Relaxed structures: Im-3m Mo(111) on Fdd2 Sr3P4(010)

5 cells of Mo(111) on 2 of Sr3P4(010), with [1-21] along [101]; the film is strained by +1.5% and −4.4% in the plane and +1.3% along its normal. The learned potential PET-MAD placed the film on the substrate, for up to three pairs of terminations. DFT then relaxed up to 6 Å on each side of the interface, with the rest of the substrate held and the rest of the film rigid, and the same atoms of each slab alone.

The interface (Mo65P48Sr36), relaxed in r2SCAN+rVV10:
149
Lattice="2.9185 7.1356 0 -8.7556 7.1356 0 0 0 50.4" pbc="T T F"
Sr -0.114 0.204 7.111
Sr -3.033 7.34 7.111
P -5.947 8.416 7.088
P -0.11 8.416 7.088
P -4.349 4.746 8.302
P 1.488 4.746 8.302
P -7.279 9.612 8.401
P -1.442 9.612 8.401
Sr -1.486 3.476 8.589
Sr -4.405 10.611 8.589
P -2.983 5.839 9.739
P -5.901 12.974 9.739
Sr -5.869 7.068 9.849
Sr -0.032 7.068 9.849
Sr -7.281 10.682 11.333
Sr -1.443 10.682 11.333
P -1.505 2.248 11.436
P -4.424 9.384 11.436
P -5.847 8.287 12.75
P -0.009 8.287 12.75
P -5.846 5.984 12.789
P -0.009 5.984 12.789
Sr -2.94 7.136 12.77
Sr 2.897 7.136 12.77
P -4.433 4.876 14.106
P 1.404 4.876 14.106
Sr -1.451 3.6 14.188
Sr -4.37 10.736 14.188
Sr -5.829 7.168 15.69
Sr 0.008 7.168 15.69
P -0.055 1.308 15.772
P -2.974 8.444 15.772
P -1.469 2.417 17.089
Sr 1.438 3.568 17.108
P -1.469 4.719 17.128
P -4.387 9.552 17.089
Sr -1.481 10.703 17.108
P -4.387 11.854 17.128
P -5.892 5.827 18.445
P -0.055 5.827 18.445
Sr -2.911 7.103 18.526
Sr -5.829 14.239 18.526
Sr -1.451 3.535 20.029
Sr -4.37 10.671 20.029
P -7.352 9.395 20.111
P -1.515 9.395 20.111
P -0.009 1.151 21.428
Sr -5.859 7.136 21.447
Sr -0.022 7.136 21.447
P -2.928 8.287 21.428
P -2.928 5.984 21.467
P -5.846 13.12 21.467
P -1.515 4.876 22.783
P -4.433 12.012 22.783
Sr -4.37 3.6 22.865
Sr 1.467 3.6 22.865
Sr 0.008 0.033 24.368
Sr -2.911 7.168 24.368
P -5.892 8.444 24.45
P -0.055 8.444 24.45
Sr -1.481 3.568 25.786
P -4.387 4.719 25.806
P 1.45 4.719 25.806
P -7.306 9.552 25.767
P -1.469 9.552 25.767
Sr -4.4 10.703 25.786
P -3.077 5.869 27.176
Sr -0.073 7.07 27.177
Sr -5.842 7.2 27.225
P -5.87 12.905 27.186
P -1.351 2.407 28.369
Sr -1.224 10.461 28.69
Sr -7.291 10.613 28.831
P -4.468 9.412 29.059
Sr 2.329 7.234 29.735
Sr -3.066 7.112 30.188
P -0.364 6.052 30.263
Sr -3.985 11.925 30.541
Sr -1.552 3.324 31.114
P -4.18 4.726 31.445
P -6.902 7.755 31.425
P -0.271 8.01 31.362
P -5.109 9.078 31.504
P 2.089 5.813 32.303
Mo -0.495 5.637 32.792
Mo -1.391 9.771 32.805
Mo -4.899 6.825 32.86
Mo -0.108 1.078 32.97
Mo -5.452 11.039 33.01
Mo 0.84 3.557 33.708
Mo -3.189 4.989 33.703
Mo -7.298 6.369 33.705
Mo -3.755 9.184 33.691
Mo 0.255 7.877 33.752
Mo -1.656 3.11 34.607
Mo -2.249 7.32 34.62
Mo -2.856 11.598 34.644
Mo -6.368 8.767 34.675
Mo 1.823 5.931 34.753
Mo -0.118 1.183 35.545
Mo -4.79 6.863 35.497
Mo -1.274 9.751 35.507
Mo -0.7 5.463 35.556
Mo -5.358 11.133 35.576
Mo 0.848 3.555 36.465
Mo -3.237 4.98 36.471
Mo -7.325 6.388 36.483
Mo 0.266 7.832 36.495
Mo -3.81 9.232 36.466
Mo -1.687 3.085 37.379
Mo 1.825 5.935 37.415
Mo -2.273 7.366 37.377
Mo -6.35 8.774 37.378
Mo -2.847 11.639 37.374
Mo -0.127 1.172 38.301
Mo -0.71 5.453 38.301
Mo -4.796 6.88 38.301
Mo -1.294 9.734 38.301
Mo -5.38 11.162 38.301
Mo 0.849 3.546 39.262
Mo -3.237 4.973 39.262
Mo -7.323 6.401 39.262
Mo 0.265 7.828 39.262
Mo -3.821 9.255 39.262
Mo -1.685 3.077 40.162
Mo 1.817 5.931 40.162
Mo -2.269 7.358 40.162
Mo -6.355 8.785 40.162
Mo -2.852 11.639 40.162
Mo -0.123 1.167 41.072
Mo -0.707 5.449 41.072
Mo -4.793 6.876 41.072
Mo -1.29 9.73 41.072
Mo -5.376 11.157 41.072
Mo 0.853 3.543 42.078
Mo -3.233 4.97 42.078
Mo -7.319 6.397 42.078
Mo 0.269 7.824 42.078
Mo -3.817 9.252 42.078
Mo -1.687 3.078 42.839
Mo 1.815 5.932 42.839
Mo -2.271 7.359 42.839
Mo -6.357 8.787 42.839
Mo -2.855 11.641 42.839
Mo -0.13 1.179 43.562
Mo -0.713 5.46 43.562
Mo -4.799 6.887 43.562
Mo -1.297 9.741 43.562
Mo -5.383 11.168 43.562

The strained slab of Im-3m Mo(111) alone (Mo65), relaxed in r2SCAN+rVV10:
65
Lattice="2.9185 7.1356 0 -8.7556 7.1356 0 0 0 24" pbc="T T F"
Mo 0.133 1.374 6.728
Mo -0.451 5.655 6.728
Mo -4.537 7.082 6.728
Mo -1.035 9.936 6.728
Mo -5.121 11.363 6.728
Mo 1.103 3.736 7.465
Mo -2.983 5.163 7.465
Mo -7.069 6.59 7.465
Mo 0.519 8.017 7.465
Mo -3.567 9.444 7.465
Mo -1.432 3.256 8.22
Mo -5.518 4.683 8.22
Mo 2.071 6.11 8.22
Mo -2.015 7.537 8.22
Mo -6.101 8.964 8.22
Mo 0.129 1.37 9.225
Mo -0.455 5.652 9.225
Mo -4.541 7.079 9.225
Mo -1.039 9.933 9.225
Mo -5.125 11.36 9.225
Mo 1.102 3.74 10.127
Mo -2.984 5.167 10.127
Mo -7.07 6.594 10.127
Mo 0.518 8.021 10.127
Mo -3.568 9.448 10.127
Mo -1.433 3.273 11.072
Mo -5.519 4.7 11.072
Mo 2.07 6.128 11.072
Mo -2.017 7.555 11.072
Mo -6.102 8.982 11.072
Mo 0.126 1.364 11.993
Mo -0.458 5.645 11.993
Mo -4.544 7.072 11.993
Mo -1.042 9.927 11.993
Mo -5.128 11.354 11.993
Mo 1.101 3.739 12.953
Mo -2.985 5.166 12.953
Mo -7.071 6.593 12.953
Mo 0.517 8.02 12.953
Mo -3.568 9.447 12.953
Mo -1.433 3.269 13.854
Mo -5.519 4.696 13.854
Mo 2.07 6.123 13.854
Mo -2.016 7.55 13.854
Mo -6.102 8.977 13.854
Mo 0.129 1.359 14.763
Mo -0.454 5.641 14.763
Mo -4.54 7.068 14.763
Mo -1.038 9.922 14.763
Mo -5.124 11.349 14.763
Mo 1.105 3.735 15.769
Mo -2.981 5.162 15.769
Mo -7.067 6.589 15.769
Mo 0.521 8.017 15.769
Mo -3.565 9.444 15.769
Mo -1.435 3.27 16.531
Mo -5.521 4.697 16.531
Mo 2.067 6.124 16.531
Mo -2.019 7.551 16.531
Mo -6.105 8.979 16.531
Mo 0.123 1.371 17.253
Mo -0.461 5.652 17.253
Mo -4.547 7.079 17.253
Mo -1.045 9.933 17.253
Mo -5.131 11.36 17.253
